Relaxed structures: amorphous SiO2/HfO2 with an oxide layer of 50% Ga and 50% Te

Each slab has the added oxide between SiO2 below and HfO2 above. Learned potentials melted, quenched and relaxed it. DFT then relaxed only its middle, for up to 12 steps.

A slab (Ga4Hf24O110Si24Te4), relaxed in r2SCAN:
166
Lattice="10.5 0 0 0 10.5 0 0 0 29" pbc="T T F"
O 8.064 9.692 5.162
O 6.904 7.275 5.403
O 8.141 2.042 5.603
O 1.685 6.778 5.673
O 9.667 7.594 5.677
O 1.143 9.414 5.667
O 4.306 6.373 5.799
Si 8.178 8.204 5.867
O 1.596 1.596 5.981
O 2.412 4.269 6.041
Si 8.206 0.493 6.157
Si 0.683 7.931 6.201
Si 2.838 5.842 6.326
O 10.346 3.455 6.355
Si 0.858 0.258 6.548
Si 5.647 7.048 6.455
Si 1.409 3.101 6.614
O 9.749 0.4 6.671
Si 8.802 3.103 6.68
O 8.108 4.556 6.854
O 5.395 8.51 7.184
O 6.993 0.261 7.251
O 7.948 8.412 7.487
O 6.148 6.028 7.603
O 0.767 7.976 7.831
O 2.857 6.079 7.92
Si 6.639 9.309 7.92
O 8.52 2.298 8.076
O 1.36 10.481 8.071
O 1.627 2.932 8.201
Si 7.375 5.182 8.172
Si 0.899 9.18 8.922
O 6.852 3.969 9.106
O 8.421 5.798 9.302
Si 7.729 2.62 9.456
Si 3.322 5.883 9.456
O 6.301 9.407 9.472
Si 1.821 3.422 9.742
O 9.978 9.246 9.747
O 4.699 5.115 9.831
O 7.11 1.26 10.022
O 2.072 5.007 9.972
O 1.988 9.19 10.102
O 3.103 2.638 10.248
O 3.573 7.28 10.164
Si 6.091 0.116 10.537
O 4.635 0.743 10.603
O 8.556 3.342 10.628
O 0.606 3.147 10.74
Si 8.381 4.974 10.759
Si 5.449 4.744 11.22
Si 2.76 8.249 11.167
Si 4.168 2.127 11.305
O 5.456 3.133 11.329
O 6.942 5.35 11.429
Te 8.932 9.163 11.367
O 9.23 0.502 11.713
O 9.676 5.255 11.692
O 1.68 7.461 12.02
O 6.359 9.913 11.978
Si 0.166 3.967 12.087
O 3.843 9.032 12.054
O 4.524 5.343 12.45
O 3.608 2.011 12.796
O 9.737 8.497 12.882
O 9.929 2.839 12.959
O 1.369 4.601 12.956
Si 5.129 9.335 12.988
Si 9.537 1.3 13.142
Ga 1.455 6.37 13.401
O 0.263 0.502 13.789
O 5.644 8.051 13.765
O 4.782 0.098 13.92
O 8.13 1.283 13.983
O 5.505 2.783 14.177
Te 4.155 4.827 14.241
Si 4.26 1.581 14.318
O 3.063 6.417 14.496
O 8.088 4.118 14.684
Ga 9.687 7.992 14.704
O 0.545 6.815 14.884
O 2.707 1.818 15.04
O 5.626 5.461 15.099
Te 7.283 2.605 15.176
O 8.13 7.362 15.26
O 2.592 9.307 15.258
Hf 1.221 0.163 15.45
Hf 6.244 7.369 15.588
O 10.254 9.312 15.903
O 4.869 1.343 16.01
Ga 2.695 7.656 15.984
O 5.937 9.26 16.088
O 0.377 2.029 16.22
Ga 1.877 3.031 16.212
Si 5.268 10.454 16.782
O 4.297 7.244 16.87
Te 9.53 5.188 17.232
O 1.537 7.711 17.446
O 8.761 3.332 17.527
O 3.137 3.358 17.464
O 0.815 4.369 17.476
O 6.749 7.082 17.716
O 1.203 0.154 17.803
O 9.017 0.166 17.805
O 6.364 0.656 17.779
O 6.005 3.626 17.813
O 4.014 10.476 17.845
Hf 10.266 9.018 17.949
Hf 10.024 1.83 18.115
O 9.636 7.091 18.069
Hf 4.766 2.148 18.158
Hf 4.925 7.102 18.776
O 8.69 5.189 19.041
O 3.379 5.695 19.134
Hf 7.343 3.592 19.244
Hf 7.534 0.091 19.32
Hf 2.138 3.827 19.288
Hf 1.897 7.081 19.309
Hf 2.595 10.379 19.289
Hf 7.868 7.135 19.352
O 3.464 8.459 19.412
O 3.271 1.891 19.521
O 8.761 8.951 19.486
O 8.516 1.887 19.57
O 0.741 2.312 19.624
O 6.181 8.729 19.719
O 0.94 8.966 19.747
O 5.989 1.991 19.838
O 0.89 5.389 19.84
O 6.189 5.634 19.799
O 2.058 0.188 21.418
O 7.307 0.194 21.426
O 2.058 3.694 21.419
O 7.313 3.691 21.427
O 2.062 7.19 21.419
O 7.313 7.184 21.424
O 4.782 0.193 21.621
O 10.027 0.191 21.61
O 4.783 3.69 21.612
O 10.034 3.695 21.623
O 4.786 7.19 21.62
O 10.034 7.194 21.616
Hf 0.643 1.94 21.899
Hf 5.898 1.943 21.91
Hf 0.648 5.445 21.904
Hf 5.9 5.44 21.907
Hf 0.647 8.944 21.9
Hf 5.896 8.942 21.907
Hf 3.307 0.19 23.005
Hf 8.561 0.19 23.007
Hf 3.31 3.69 23.003
Hf 8.561 3.691 23.014
Hf 3.31 7.189 23.006
Hf 8.563 7.191 23.008
O 2.011 1.94 23.371
O 4.452 1.945 23.431
O 7.264 1.945 23.386
O 9.706 1.936 23.427
O 2.012 5.446 23.381
O 4.454 5.436 23.426
O 7.264 5.44 23.385
O 9.708 5.446 23.432
O 2.014 8.943 23.375
O 4.455 8.94 23.431
O 7.267 8.94 23.377
O 9.709 8.943 23.428

A slab (Ga4Hf24O110Si24Te4), relaxed in r2SCAN:
166
Lattice="10.5 0 0 0 10.5 0 0 0 29" pbc="T T F"
O 3.106 8.949 5.023
O 0.48 10.253 5.052
O 5.95 8.423 5.175
O 4.925 0.256 5.504
O 8.492 9.428 5.611
Si 4.584 9.181 5.701
Si 1.683 9.349 5.746
O 8.967 1.576 5.753
O 7.892 6.78 5.849
Si 9.61 0.079 5.931
Si 7.364 8.308 6.019
O 0.907 7.991 6.14
O 6.48 2.259 6.267
O 8.209 4.13 6.443
O 10.202 5.732 6.562
Si 5.309 1.259 6.708
Si 8.014 2.541 6.675
Si 8.597 5.654 6.793
O 3.987 2.076 7.077
O 2.145 10.183 7.058
Si 0.682 6.831 7.218
O 4.511 8.769 7.295
O 10.131 0.107 7.488
O 2.105 6.207 7.59
O 7.072 8.589 7.602
O 5.833 0.377 7.971
O 1.533 2.036 8.036
Si 1.116 0.447 8.052
O 8.243 2.182 8.247
Si 5.747 9.278 8.241
Si 3.064 2.583 8.275
O 3.358 4.165 8.342
O 8.265 6.064 8.343
O 0.012 7.313 8.623
Si 2.675 5.5 8.909
Si 9.146 6.862 9.438
O 3.869 6.375 9.452
O 3.823 1.971 9.606
O 0.999 0.123 9.661
Si 8.009 1.568 9.696
O 7.706 10.475 9.71
O 5.532 8.764 9.757
O 1.524 5.153 9.953
O 8.189 7.937 10.176
O 6.67 2.318 10.261
O 9.432 1.69 10.533
Ga 4.816 7.327 10.545
Si 5.059 2.022 10.66
O 9.638 5.914 10.663
Si 0.004 0.487 10.908
Si 8.06 9.393 10.861
Si 0.613 5.56 11.189
O 9.588 9.713 11.312
O 5.058 0.578 11.364
O 4.831 3.25 11.677
O 6.197 5.907 11.779
O 0.556 4.234 12.102
O 1.24 6.811 12.053
O 4.06 7.173 12.198
O 7.086 9.595 12.158
O 0.876 0.762 12.274
Ga 6.248 4.09 12.357
Si 5.765 10.477 12.692
Si 5.216 6.421 13.003
O 7.747 3.701 13.265
O 4.743 9.489 13.405
Si 0.981 4.018 13.629
Si 1.525 6.902 13.645
O 0.313 9.038 13.617
O 6.091 1.223 13.695
O 4.949 4.888 13.749
Si 0.766 0.134 13.771
O 2.08 2.933 14.008
O 1.976 5.337 14.049
O 5.867 7.14 14.257
O 0.023 6.709 14.38
O 10.136 4.014 14.478
O 2.576 7.797 14.466
O 10.055 0.726 14.636
Ga 3.495 4.057 14.648
Si 8.526 4.083 14.62
O 2.117 0.104 14.7
Te 9.475 8.218 14.728
Ga 3.641 9.385 14.788
O 8.03 5.514 15.212
Hf 5.813 1.653 15.622
O 3.904 2.631 15.714
Hf 6.124 5.836 15.774
O 8.391 2.994 15.869
O 4.377 0.199 16.038
O 7.425 0.378 15.964
O 6.154 3.771 15.989
O 3.921 5.481 16.022
Hf 9.167 1.173 16.344
O 10.324 8.524 16.338
O 4.212 8.194 16.44
Hf 2.55 1.348 16.537
O 6.887 7.666 16.605
O 0.709 2.252 16.751
Te 2.818 6.78 16.788
Te 5.872 8.935 17.45
O 6.211 1.867 17.739
Hf 7.342 3.685 17.745
O 1.748 4.93 17.912
O 6.189 5.398 17.902
O 1.775 10.176 17.852
O 9.372 0 18.008
O 9.14 4.886 18.119
O 8.951 2.392 18.201
Hf 0.275 3.567 18.241
Hf 0.095 8.918 18.341
O 3.03 1.951 18.365
O 3.591 6.758 18.516
O 8.919 7.955 18.928
O 5.78 8.071 19.121
O 0.93 7.352 19.29
Hf 2.188 0.693 19.615
Hf 5.551 6.163 19.633
Hf 9.287 1.075 19.71
Te 5.815 1.562 19.669
O 0.527 2.19 19.689
Hf 2.13 5.834 19.715
Hf 9.216 6.219 19.669
O 6.971 3.055 19.799
O 7.294 0.343 20.022
O 0.29 10.141 20.149
O 0.347 4.892 20.184
O 7.396 5.567 20.223
O 3.951 5.032 20.261
O 3.788 10.299 20.252
O 2.119 1.025 21.847
O 5.62 1.024 21.851
O 9.12 1.026 21.85
O 2.121 6.277 21.856
O 5.62 6.272 21.854
O 9.124 6.277 21.853
O 2.124 3.749 22.046
O 5.622 3.746 22.047
O 2.123 8.997 22.049
O 5.624 8.996 22.045
O 9.122 8.997 22.047
O 9.123 3.749 22.05
Hf 0.373 4.864 22.338
Hf 3.873 4.863 22.336
Hf 7.373 4.861 22.335
Hf 0.372 10.112 22.332
Hf 3.874 10.11 22.331
Hf 7.374 10.112 22.334
Hf 2.123 2.274 23.433
Hf 5.622 2.274 23.437
Hf 9.123 2.274 23.436
Hf 2.122 7.526 23.441
Hf 5.622 7.525 23.437
Hf 9.122 7.525 23.438
O 0.372 0.979 23.803
O 3.872 0.978 23.801
O 7.373 0.978 23.808
O 0.371 6.23 23.812
O 3.874 6.229 23.809
O 7.373 6.229 23.807
O 0.375 3.419 23.86
O 3.872 3.42 23.861
O 7.371 3.419 23.862
O 0.372 8.673 23.86
O 3.874 8.671 23.861
O 7.371 8.671 23.861

A slab (Ga4Hf24O110Si24Te4), relaxed in r2SCAN:
166
Lattice="10.5 0 0 0 10.5 0 0 0 29" pbc="T T F"
O 5.563 3.87 5.084
O 8.309 4.967 5.098
O 2.836 3.386 5.318
O 0.028 6.51 5.357
O 0.514 9.245 5.473
O 0.252 3.848 5.581
O 1.137 1.319 5.776
Si 7.028 4.199 5.785
Si 9.777 5.136 5.82
O 6.629 0.207 5.978
O 9.182 0.542 5.997
O 7.637 2.713 5.994
Si 4.324 3.213 5.96
O 4.456 1.588 6.088
Si 1.472 2.885 6.054
O 4.326 9.26 6.137
Si 0.607 7.782 6.187
Si 0.201 0.11 6.308
Si 5.103 0.162 6.53
Si 7.81 1.194 6.494
O 2.194 7.564 6.506
O 6.644 5.121 7.081
Si 3.623 8.075 7.076
O 4.559 6.758 7.29
O 4.365 4.037 7.382
O 9.522 5.233 7.407
O 10.154 7.907 7.511
O 1.792 2.909 7.646
Si 5.218 5.362 7.849
O 0.399 10.289 7.93
O 5.194 0.178 8.138
O 7.838 1.337 8.095
O 3.38 8.829 8.502
Si 10.381 8.952 8.743
Si 0.962 3.183 9.03
Si 9.285 5.061 8.97
O 10.223 2.125 9.064
O 8.261 3.814 9.203
O 6.522 7.882 9.229
Si 4.174 10.053 9.209
Si 8.602 2.209 9.262
O 0.292 4.62 9.417
O 5.071 5.434 9.449
O 8.912 9.126 9.383
O 3.061 0.628 9.622
O 8.757 6.413 9.704
Si 8.041 7.858 9.881
O 0.707 8.127 9.898
O 2.113 3.028 10.131
O 2.71 6.536 10.378
O 5.022 9.655 10.545
Si 3.024 1.838 10.666
Si 4.195 6.016 10.688
Si 5.927 8.326 10.727
O 8.248 1.696 10.753
O 4.517 2.366 10.98
Si 1.43 7.26 11.12
O 4.995 7.221 11.407
O 7.436 8.275 11.373
O 6.661 3.501 11.826
O 4.214 4.846 11.783
O 2.398 1.297 12.037
Si 5.066 3.511 11.999
O 0.703 6.026 11.958
Si 7.583 2.171 12.157
O 1.82 8.392 12.196
O 6.589 0.894 12.546
O 0.8 3.339 12.627
Si 1.379 1.911 13.148
Si 0.774 4.908 13.181
O 0.362 0.703 13.44
O 8.517 2.497 13.386
Ga 0.907 9.44 13.405
Te 5.021 0.674 13.577
O 4.743 3.143 13.551
O 5.235 9.228 13.681
O 9.83 8.591 13.82
O 2.175 5.097 14.031
O 9.949 5.004 14.118
O 2.51 9.671 14.389
O 2.276 2.189 14.5
Te 3.76 8.295 14.549
Ga 3.26 3.753 14.59
Ga 9.048 3.534 14.775
O 5.807 1.094 15.211
Te 9.428 7.89 15.517
O 10.399 2.746 15.831
Ga 5.99 2.778 15.895
O 7.613 3.658 15.979
O 4.342 3.717 16.076
O 0.541 8.604 16.181
O 4.293 8.846 16.192
O 8.11 9.084 16.169
Te 0.838 1.168 16.276
O 1.839 2.229 17.528
O 10.22 0.314 17.687
O 6.001 2.516 17.778
O 2.413 4.811 18.049
O 9.461 5.154 17.997
O 2.483 7.67 17.972
O 5.918 7.716 17.953
O 2.471 10.215 17.997
O 5.889 10.253 18.047
O 5.94 5.013 18.061
O 9.388 2.664 18.16
Hf 4.256 3.881 18.183
O 9.421 8.03 18.157
Hf 7.507 8.911 18.163
Hf 7.717 3.794 18.295
Hf 0.823 8.874 18.251
Hf 4.184 8.916 18.258
Hf 0.565 3.812 18.372
Hf 5.893 1.144 19.44
O 4.047 2.263 19.369
Hf 2.371 1.056 19.502
Hf 9.468 1.185 19.526
Hf 2.458 6.339 19.517
Hf 5.935 6.405 19.545
Hf 9.415 6.49 19.552
O 7.577 2.294 19.737
O 7.867 10.268 19.744
O 0.752 2.332 19.811
O 0.742 7.482 19.775
O 4.19 7.513 19.789
O 7.631 7.539 19.772
O 0.667 5.003 19.991
O 4.193 4.981 19.953
O 7.724 5.012 19.964
O 0.663 10.225 19.956
O 4.159 10.273 19.963
O 2.438 0.886 21.621
O 5.943 0.884 21.62
O 9.441 0.888 21.622
O 2.447 6.136 21.635
O 5.946 6.136 21.635
O 9.448 6.141 21.641
O 2.442 3.61 21.826
O 5.945 3.609 21.823
O 9.444 3.613 21.829
O 2.446 8.857 21.818
O 5.945 8.855 21.819
O 9.445 8.859 21.827
Hf 0.695 4.727 22.122
Hf 4.194 4.725 22.115
Hf 7.694 4.727 22.12
Hf 0.696 9.975 22.103
Hf 4.195 9.973 22.101
Hf 7.694 9.972 22.105
Hf 2.441 2.135 23.209
Hf 5.943 2.135 23.208
Hf 9.441 2.135 23.21
Hf 2.448 7.39 23.216
Hf 5.945 7.388 23.217
Hf 9.447 7.392 23.223
O 0.69 0.84 23.578
O 4.193 0.842 23.573
O 7.691 0.84 23.577
O 0.692 3.281 23.644
O 4.192 3.282 23.638
O 7.691 3.282 23.642
O 0.703 6.094 23.598
O 4.198 6.093 23.59
O 7.695 6.093 23.595
O 0.699 8.538 23.637
O 4.196 8.538 23.637
O 7.694 8.536 23.638

A slab (Ga4Hf24O110Si24Te4), relaxed in r2SCAN:
166
Lattice="10.5 0 0 0 10.5 0 0 0 29" pbc="T T F"
O 8.124 0.929 5.076
O 7.974 6.078 5.22
O 0.269 1.223 5.348
O 9.106 3.44 5.276
O 7.489 8.835 5.293
O 5.513 0.102 5.389
Si 9.298 1.867 5.714
Si 7.098 10.354 5.737
O 2.879 0.58 5.888
O 4.642 2.486 5.981
Si 8.251 4.642 5.998
O 5.643 7.14 6.013
Si 7.268 7.373 5.973
O 6.774 4.021 6.198
O 4.247 4.987 6.235
O 1.047 9.253 6.152
Si 1.318 0.357 6.268
Si 4.408 0.924 6.272
O 2.831 7.26 6.332
Si 5.257 3.793 6.667
Si 4.265 6.544 6.655
Si 1.547 7.996 7.059
O 7.22 0.104 7.349
O 9.171 1.807 7.334
O 0.276 7.023 7.341
O 9.016 5.047 7.388
O 8.074 7.434 7.407
O 1.049 0.831 7.805
O 4.71 0.629 7.862
Si 9.333 6.546 7.961
O 5.75 8.758 8.166
O 5.366 3.629 8.28
O 4.401 6.579 8.277
Si 6.03 10.327 8.403
Si 10.263 1.562 8.486
O 2.059 8.61 8.466
O 2.837 3.448 8.839
O 0.2 3.006 9.058
Si 5.087 7.699 9.216
Si 4.308 3.571 9.483
O 9.524 6.571 9.56
O 9.617 0.707 9.682
Si 1.529 3.538 9.825
O 6.416 0.12 9.94
Si 2.504 9.044 9.955
O 4.03 8.544 10.096
O 2.35 0.136 10.208
O 1.171 5.072 10.187
O 6.141 7.004 10.213
O 4.872 2.47 10.568
Te 8.024 3.437 10.615
O 4.354 4.75 10.645
Si 10.315 5.784 10.744
O 1.817 2.582 11.091
O 1.635 8.308 11.072
O 9.302 4.606 11.224
Si 9.436 0.68 11.314
Si 1.928 1.002 11.531
Si 6.666 10.267 11.547
O 8.763 2.138 11.719
Si 5.084 3.699 11.703
O 8.304 10.102 11.667
O 6.704 4.019 11.794
Si 6.281 7.288 11.827
O 0.399 0.555 11.964
O 6.003 8.877 12.003
O 0.149 6.588 12.081
O 7.763 6.923 12.257
O 6.091 0.914 12.493
Si 1.361 7.624 12.519
O 2.951 0.766 12.714
O 5.178 6.428 12.651
O 2.622 6.742 13
O 4.531 3.286 13.134
Ga 4.543 1.347 13.329
O 0.811 8.649 13.594
Si 4.04 6.628 13.796
O 8.466 4.862 13.85
Te 8.644 6.712 14.055
O 9.289 0.6 14.448
O 4.289 7.829 14.821
O 4.024 5.365 14.884
O 4.657 1.608 15.121
Hf 0.325 9.931 15.071
O 7.123 6.602 15.201
Ga 4.43 3.57 15.375
O 2 0.138 15.637
Hf 7.863 4.73 15.888
O 9.631 5.853 15.861
Te 8.33 1.278 16.018
O 9.063 3.024 15.983
Ga 3.276 1.177 16.322
O 2.893 3.037 16.337
O 6.022 3.893 16.282
O 10.182 8.511 16.296
Hf 3.955 6.815 16.563
O 2.088 7.122 16.602
O 9.809 0.502 16.907
Ga 0.323 6.72 16.874
O 3.808 0.344 17.911
O 7.956 4.788 17.911
O 3.877 5.23 17.874
O 0.823 5.042 18.021
O 7.802 2.225 18.096
O 0.777 2.51 18.179
Hf 9.562 9.289 18.169
O 7.756 9.954 18.189
O 4.669 7.634 18.276
O 4.439 2.771 18.386
Hf 2.527 3.598 18.355
Hf 9.567 3.6 18.527
Hf 6.23 3.666 18.536
Te 2.723 9.141 18.515
O 1.006 10.072 18.502
O 10.211 7.389 18.625
Hf 7.692 0.814 19.704
Hf 4.198 6.238 19.678
O 2.405 7.494 19.738
Hf 0.735 1.19 19.776
Hf 4.446 1.209 19.778
Hf 0.782 6.139 19.77
O 2.536 2.173 19.917
O 9.487 2.169 19.955
O 6.223 2.296 20.028
O 5.784 5.017 19.972
O 9.791 4.804 20.145
O 2.555 4.923 20.102
O 9.552 10.14 20.114
O 2.912 10.085 20.16
O 5.95 10.295 20.193
O 0.812 0.834 21.838
O 4.312 0.841 21.834
O 7.812 0.841 21.837
O 0.816 6.084 21.842
O 4.313 6.093 21.839
O 7.812 6.094 21.842
O 0.814 3.558 22.032
O 4.313 3.566 22.035
O 7.816 3.568 22.03
O 0.813 8.808 22.023
O 4.314 8.815 22.037
O 7.812 8.815 22.035
Hf 2.563 4.68 22.324
Hf 6.064 4.684 22.32
Hf 9.566 4.682 22.323
Hf 2.562 9.928 22.316
Hf 6.062 9.932 22.322
Hf 9.563 9.931 22.317
Hf 0.812 2.091 23.423
Hf 4.312 2.093 23.42
Hf 7.813 2.097 23.419
Hf 0.813 7.346 23.421
Hf 4.312 7.343 23.426
Hf 7.812 7.347 23.426
O 2.561 0.798 23.788
O 6.06 0.803 23.791
O 9.562 0.801 23.79
O 6.065 3.244 23.845
O 9.563 3.243 23.849
O 2.565 6.051 23.796
O 6.061 6.053 23.794
O 9.563 6.053 23.795
O 2.558 8.493 23.847
O 9.566 8.495 23.846
O 2.561 3.24 23.852
O 6.063 8.495 23.854

A slab (Ga4Hf24O110Si24Te4), relaxed in r2SCAN:
166
Lattice="10.5 0 0 0 10.5 0 0 0 29" pbc="T T F"
O 7.371 4.934 5.112
O 4.651 5.591 5.084
O 2.756 3.813 5.32
O 6.246 7.569 5.298
O 1.428 1.684 5.359
O 9.384 2.866 5.354
O 9.777 0.232 5.623
Si 6.162 5.963 5.601
O 4.251 1.66 5.786
Si 10.389 1.69 5.927
Si 8.045 3.649 5.94
Si 3.29 5.213 5.902
O 2.093 6.323 5.915
O 6.211 10.37 5.924
Si 2.782 2.344 6.008
O 6.855 2.518 5.963
O 8.3 8.687 6.072
Si 6.706 8.83 6.244
O 0.492 8.458 6.262
Si 5.757 1.38 6.399
Si 9.676 9.382 6.507
Si 1.117 7.121 6.953
O 6.214 5.723 7.206
O 8.59 4.231 7.38
O 3.717 4.89 7.433
O 10.267 6.33 7.439
O 10.495 1.789 7.559
O 2.528 2.356 7.626
O 6.161 8.542 7.741
O 5.701 1.542 8.012
O 9.468 9.701 8.078
O 0.676 4.146 8.244
Si 9.78 4.975 8.205
Si 5.046 5.304 8.238
O 2.06 7.514 8.224
Si 1.121 2.605 8.4
O 3.877 9.186 8.802
O 5.683 4.071 9.014
Si 5.184 8.225 8.986
O 4.785 6.65 9.098
O 1.305 9.993 9.106
Si 2.38 8.766 9.206
Si 5.945 2.515 9.308
Si 10.204 9.847 9.484
O 7.463 2.272 9.836
O 9.393 5.106 9.778
O 1.254 2.106 9.916
O 9.392 0.509 10.249
O 10.17 8.515 10.417
O 5.779 8.59 10.431
O 4.938 2.302 10.539
O 2.29 8.208 10.726
Si 8.075 1.208 10.897
Si 10.094 5.074 11.246
O 6.909 0.177 11.288
O 0.606 6.302 11.41
Si 0.839 7.89 11.381
O 4.239 0.092 11.515
Si 1.255 2.373 11.507
Si 5.639 9.723 11.57
O 0.484 3.787 11.68
Si 4.256 1.685 11.841
O 2.796 2.368 12.028
O 8.58 1.932 12.257
O 8.832 5.172 12.282
O 0.563 1.244 12.437
O 0.78 8.534 12.838
O 5.565 9.138 13.044
O 5.097 1.951 13.224
Si 9.633 1.188 13.274
O 9.136 10.171 13.539
O 8.131 7.458 13.729
Te 8.637 5.618 14.12
Ga 6.354 8.034 14.168
O 5.675 6.359 14.264
O 10.298 6.356 14.433
O 2.645 7.661 14.446
Hf 9.925 8.566 14.352
Te 2.579 9.566 14.368
O 9.874 1.958 14.663
O 7.171 1.315 15.096
Te 5.402 1.767 15.147
O 5.511 3.64 15.347
O 0.921 9.729 15.253
Te 2.035 3.618 15.473
O 2.897 5.383 15.548
O 6.598 8.857 15.757
Hf 5.212 5.542 15.932
Si 2.62 6.989 15.943
O 3.622 9.792 15.882
Ga 8.736 1.769 16.099
O 9.391 8.438 16.303
O 0.495 4.013 16.367
O 8.258 3.442 16.583
O 4.079 7.238 16.632
O 7.043 6.078 16.681
O 3.14 3.019 16.821
O 1.447 7.539 16.845
Hf 7.522 7.981 17.174
O 9.27 0.662 17.522
Hf 0.271 8.956 17.811
O 5.243 0.155 17.851
Hf 4.031 9.129 17.887
Hf 7.451 4.27 18.134
O 5.175 5.013 18.053
O 9.23 5.615 18.077
O 2.062 10 18.12
Hf 0.195 4.147 18.416
O 2.07 5.079 18.385
O 5.938 8.061 18.486
Ga 3.598 3.997 18.61
O 6.376 2.724 18.717
O 8.842 8.445 18.75
O 0.847 2.348 18.916
O 8.938 3.215 19.204
O 3.572 7.624 19.331
O 0.644 7.66 19.344
O 3.666 2.352 19.402
Hf 5.499 1.183 19.508
Hf 9.104 1.226 19.465
Hf 2.1 0.951 19.575
Hf 5.313 6.497 19.592
Ga 2.113 6.5 19.702
Hf 9.303 6.735 19.695
O 7.279 5.695 19.892
O 0.211 0.026 20.019
O 7.355 0.344 20.034
O 3.844 10.377 20.076
O 3.809 5.197 20.172
O 0.262 5.274 20.156
O 2.047 1.231 21.727
O 5.541 1.229 21.721
O 9.05 1.232 21.719
O 2.047 6.479 21.723
O 5.544 6.48 21.723
O 9.048 6.483 21.721
O 2.045 3.957 21.917
O 5.542 3.958 21.912
O 9.044 3.96 21.913
O 2.047 9.206 21.915
O 5.543 9.208 21.919
O 9.047 9.212 21.915
Hf 0.294 5.077 22.206
Hf 3.794 5.078 22.208
Hf 7.294 5.077 22.206
Hf 0.298 10.328 22.208
Hf 3.795 10.327 22.212
Hf 7.295 10.325 22.206
Hf 2.045 2.493 23.308
Hf 5.543 2.492 23.302
Hf 9.044 2.491 23.301
Hf 2.045 7.742 23.306
Hf 5.545 7.741 23.307
Hf 9.046 7.744 23.303
O 0.295 1.202 23.678
O 3.796 1.203 23.681
O 7.296 1.202 23.672
O 0.292 3.643 23.732
O 3.795 3.644 23.734
O 7.292 3.642 23.728
O 0.295 6.454 23.675
O 3.794 6.452 23.678
O 7.296 6.453 23.675
O 0.295 8.895 23.733
O 3.793 8.893 23.739
O 7.295 8.893 23.732
